Relaxed structures: I-42d CuGaSe2(110) on Pnma LaGaO3(100)

2 cells of CuGaSe2(110) on 2 of LaGaO3(100), with [1-10] along [010]; the film is strained by −0.2% and −1.8% in the plane and +0.7% along its normal. The learned potential PET-MAD placed the film on the substrate, for up to three pairs of terminations. DFT then relaxed up to 6 Å on each side of the interface, with the rest of the substrate held and the rest of the film rigid, and the same atoms of each slab alone.

The strained slab of I-42d CuGaSe2(110) alone (24 Cu, 24 Ga and 48 Se atoms), relaxed in r2SCAN+rVV10:
96
Lattice="0 7.7711 0 -11.0206 0 0 0 0 35.84" pbc="T T F"
Se -9.398 1.987 6.593
Se -3.888 5.873 6.594
Se -3.933 1.945 6.947
Se -9.443 5.83 6.947
Ga -8.429 0.135 7.544
Ga -2.919 4.021 7.544
Cu -8.374 3.805 7.567
Cu -2.863 7.692 7.567
Cu -10.419 1.905 8.74
Cu -4.91 5.79 8.74
Se -1.02 0.065 8.991
Ga -5.241 1.903 8.961
Se -1.037 3.765 8.992
Se -6.531 3.95 8.991
Ga -10.752 5.789 8.961
Se -6.547 7.651 8.992
Se -9.328 1.94 10.916
Cu -2.431 3.875 10.944
Se -3.817 5.825 10.916
Cu -7.941 7.761 10.944
Ga -2.425 0.029 10.959
Se -3.856 1.962 10.97
Ga -7.935 3.915 10.959
Se -9.367 5.848 10.97
Se -6.587 0.019 12.928
Ga -10.697 1.945 12.942
Cu -5.175 1.943 12.943
Se -1.076 3.905 12.928
Cu -10.685 5.828 12.943
Ga -5.186 5.831 12.942
Se -6.583 3.868 12.955
Se -1.072 7.753 12.955
Ga -7.942 0.002 14.935
Cu -2.419 0.002 14.93
Se -3.828 1.924 14.92
Se -9.341 1.962 14.948
Cu -7.93 3.888 14.93
Ga -2.432 3.888 14.935
Se -9.339 5.81 14.92
Se -3.831 5.848 14.948
Se -1.076 0.019 16.911
Cu -10.685 1.943 16.926
Ga -5.186 1.945 16.925
Se -6.587 3.905 16.911
Se -1.072 3.868 16.938
Ga -10.697 5.831 16.925
Cu -5.175 5.828 16.926
Se -6.583 7.753 16.938
Cu -7.93 0.002 18.913
Ga -2.432 0.002 18.917
Se -9.339 1.924 18.903
Se -3.831 1.962 18.93
Ga -7.942 3.888 18.917
Cu -2.419 3.888 18.913
Se -9.341 5.848 18.93
Se -3.828 5.81 18.903
Se -6.587 0.019 20.894
Ga -10.697 1.945 20.907
Cu -5.175 1.943 20.909
Se -6.583 3.868 20.921
Se -1.076 3.905 20.894
Cu -10.685 5.828 20.909
Ga -5.186 5.831 20.907
Se -1.072 7.753 20.921
Ga -7.942 0.002 22.9
Cu -2.419 0.002 22.896
Se -3.828 1.924 22.885
Se -9.341 1.962 22.913
Cu -7.93 3.888 22.896
Ga -2.432 3.888 22.9
Se -9.339 5.81 22.885
Se -3.831 5.848 22.913
Se -6.569 0.001 24.918
Se -1.097 0.017 24.871
Cu -10.691 1.936 24.896
Ga -5.173 1.973 24.888
Se -6.607 3.902 24.871
Se -1.059 3.886 24.918
Cu -5.181 5.821 24.896
Ga -10.683 5.858 24.888
Se -3.77 2.01 26.846
Se -9.28 5.896 26.846
Se -9.306 1.836 26.854
Ga -8.003 3.852 26.872
Se -3.796 5.721 26.854
Ga -2.492 7.738 26.872
Cu -2.141 3.862 27.087
Cu -7.651 7.748 27.087
Cu -5.615 1.869 28.266
Ga -0.169 2.079 28.303
Cu -0.104 5.754 28.266
Ga -5.68 5.965 28.303
Se -1.195 0.007 28.884
Se -6.705 3.893 28.884
Se -6.647 0.045 29.249
Se -1.137 3.931 29.249

The interface (24 Cu, 52 Ga, 28 La, 84 O and 48 Se atoms), relaxed in r2SCAN+rVV10:
236
Lattice="0 7.7711 0 -11.0206 0 0 0 0 56" pbc="T T F"
O -6.276 7.749 6.636
O -0.766 7.749 6.636
O -9.995 3.901 6.682
O -4.485 3.901 6.682
O -8.483 1.768 7.59
O -2.973 1.768 7.59
O -8.071 5.832 7.629
O -2.561 5.832 7.629
Ga -7.904 7.728 7.618
Ga -2.393 7.728 7.618
La -10.893 1.846 7.665
La -5.383 1.846 7.665
Ga -8.439 3.889 7.702
Ga -2.929 3.889 7.702
La -10.986 5.755 7.718
La -5.476 5.755 7.718
O -6.765 3.638 8.647
O -1.255 3.638 8.647
O -9.721 7.517 9.018
O -4.211 7.517 9.018
O -7.003 0.18 9.24
O -1.493 0.18 9.24
O -9.43 4.049 9.331
O -3.92 4.049 9.331
La -8.242 1.924 10.324
La -2.731 1.924 10.324
O -10.714 1.94 10.415
O -5.204 1.94 10.415
Ga -11.012 3.883 10.444
Ga -5.502 3.883 10.444
O -5.886 5.769 10.362
O -0.376 5.769 10.362
Ga -5.53 7.729 10.434
Ga -0.02 7.729 10.434
La -8.304 5.895 10.477
La -2.794 5.895 10.477
O -7.041 3.593 11.616
O -1.53 3.593 11.616
O -6.975 0.281 11.765
O -1.465 0.281 11.765
O -9.787 4.173 11.944
O -4.277 4.173 11.944
O -9.787 7.484 11.944
O -4.277 7.484 11.944
La -5.539 1.943 13.049
La -0.028 1.943 13.049
O -7.884 5.828 13.121
O -2.374 5.828 13.121
Ga -8.265 0 13.17
Ga -2.755 0 13.17
O -8.647 1.943 13.22
O -3.137 1.943 13.22
Ga -8.265 3.886 13.17
Ga -2.755 3.886 13.17
La -10.992 5.828 13.292
La -5.482 5.828 13.292
O -6.744 0.287 14.396
O -1.233 0.287 14.396
O -6.744 3.599 14.396
O -1.233 3.599 14.396
O -9.499 4.173 14.69
O -3.988 4.173 14.69
O -9.499 7.484 14.69
O -3.988 7.484 14.69
La -8.237 1.943 15.794
La -2.727 1.943 15.794
Ga -5.51 0 15.916
Ga 0 0 15.916
Ga -5.51 3.886 15.916
Ga 0 3.886 15.916
O -5.892 5.828 15.866
O -0.382 5.828 15.866
O -10.639 1.943 15.965
O -5.129 1.943 15.965
La -8.294 5.828 16.037
La -2.784 5.828 16.037
O -7.032 0.287 17.142
O -1.522 0.287 17.142
O -7.032 3.599 17.142
O -1.522 3.599 17.142
O -9.787 4.173 17.435
O -4.277 4.173 17.435
O -9.787 7.484 17.435
O -4.277 7.484 17.435
La -5.539 1.943 18.539
La -0.028 1.943 18.539
O -7.884 5.828 18.611
O -2.374 5.828 18.611
Ga -8.265 0 18.661
Ga -2.755 0 18.661
O -8.647 1.943 18.711
O -3.137 1.943 18.711
Ga -8.265 3.886 18.661
Ga -2.755 3.886 18.661
La -10.992 5.828 18.783
La -5.482 5.828 18.783
O -6.686 3.654 19.829
O -1.137 3.668 19.772
O -4.123 7.499 20.019
O -6.887 0.265 20.063
O -1.371 0.25 20.064
O -9.606 7.498 20.07
O -9.444 4.153 20.226
O -3.954 4.151 20.209
La -2.768 1.918 21.325
Ga -10.973 0.037 21.437
Ga -5.476 0.037 21.393
O -10.691 1.965 21.445
La -8.257 1.952 21.364
O -5.214 1.962 21.432
Ga -11.001 3.901 21.388
Ga -5.491 3.896 21.405
O -5.808 5.874 21.438
La -2.741 5.87 21.43
O -0.285 5.873 21.419
La -8.281 5.866 21.503
O -1.645 3.726 22.314
O -7.074 3.735 22.475
O -3.98 7.673 22.592
O -9.499 7.651 22.706
O -9.784 4.147 23.007
O -4.305 4.092 23.02
O -6.75 0.198 23.098
O -1.217 0.201 23.066
Ga -2.557 3.907 23.968
O -2.594 5.858 23.972
Ga -2.859 0.036 24.143
La -5.382 1.946 24.127
La -10.948 2.042 24.121
O -2.964 2.019 24.054
O -8.492 2.074 24.088
Ga -8.026 3.928 24.085
O -8.044 5.856 24.119
La -5.46 5.95 24.126
Ga -8.383 0.081 24.242
La -0.021 5.901 24.186
O -0.924 3.894 24.857
O -6.302 3.895 25.11
O -4.395 7.73 25.237
O -9.902 0.03 25.434
Se -6.98 1.508 27.022
Se -1.243 6.068 27.017
Se -1.099 1.951 27.132
Ga -6.166 3.696 27.079
Cu -5.204 7.669 27.09
Ga -10.66 0.007 27.211
Se -6.924 5.934 27.236
Cu -0.216 4.094 27.655
Se -4.099 3.838 28.712
Ga -2.646 1.918 29.003
Cu -2.547 5.665 28.998
Se -9.416 3.86 29.118
Se -3.916 7.648 29.062
Cu -8.007 1.912 29.157
Se -9.478 0.06 29.283
Ga -8.111 5.888 29.305
Cu -5.155 3.879 30.886
Se -1.295 1.927 31.045
Se -1.255 5.778 31.017
Ga -5.297 7.761 31.046
Se -6.639 1.984 31.081
Ga -10.851 3.833 31.077
Cu -10.965 7.751 31.148
Se -6.627 5.758 31.166
Ga -8.078 1.918 33.049
Se -3.968 3.844 33.035
Ga -2.568 5.804 33.049
Se -9.479 7.73 33.035
Cu -2.556 1.921 33.05
Se -9.475 3.881 33.062
Cu -8.067 5.806 33.05
Se -3.964 7.767 33.062
Se -1.21 1.939 35.027
Cu -10.821 3.861 35.037
Ga -5.324 3.861 35.041
Se -6.72 5.825 35.027
Ga -10.834 7.747 35.041
Cu -5.311 7.747 35.037
Se -6.723 1.901 35.054
Se -1.212 5.787 35.054
Cu -8.067 1.921 37.033
Ga -2.568 1.918 37.031
Se -9.479 3.844 37.018
Se -3.964 3.881 37.044
Ga -8.078 5.804 37.031
Cu -2.556 5.806 37.033
Se -3.968 7.73 37.018
Se -9.475 7.767 37.044
Se -6.72 1.939 39.009
Se -1.212 1.901 39.037
Ga -10.834 3.861 39.024
Cu -5.311 3.861 39.02
Se -6.723 5.787 39.037
Se -1.21 5.825 39.009
Cu -10.821 7.747 39.02
Ga -5.324 7.747 39.024
Ga -8.078 1.918 41.014
Cu -2.556 1.921 41.016
Se -3.968 3.844 41.001
Se -9.475 3.881 41.027
Cu -8.067 5.806 41.016
Ga -2.568 5.804 41.014
Se -9.479 7.73 41.001
Se -3.964 7.767 41.027
Se -6.723 1.901 43.02
Se -1.21 1.939 42.992
Cu -10.821 3.861 43.003
Ga -5.324 3.861 43.007
Se -6.72 5.825 42.992
Se -1.212 5.787 43.02
Ga -10.834 7.747 43.007
Cu -5.311 7.747 43.003
Cu -8.073 1.928 45.003
Ga -2.554 1.891 44.995
Se -9.499 3.847 44.978
Se -3.951 3.863 45.025
Ga -8.064 5.776 44.995
Cu -2.563 5.813 45.003
Se -9.461 7.748 45.025
Se -3.989 7.733 44.978
Ga -5.384 0.011 46.979
Se -1.152 1.853 46.953
Se -6.688 2.027 46.961
Ga -10.895 3.897 46.979
Se -6.662 5.739 46.953
Se -1.178 5.913 46.961
Cu -10.543 0.001 47.194
Cu -5.033 3.887 47.194
Ga -8.572 1.784 48.409
Cu -2.996 1.995 48.373
Ga -3.061 5.67 48.409
Cu -8.506 5.88 48.373
Se -9.597 3.856 48.991
Se -4.087 7.742 48.991
Se -4.029 3.818 49.356
Se -9.539 7.704 49.356
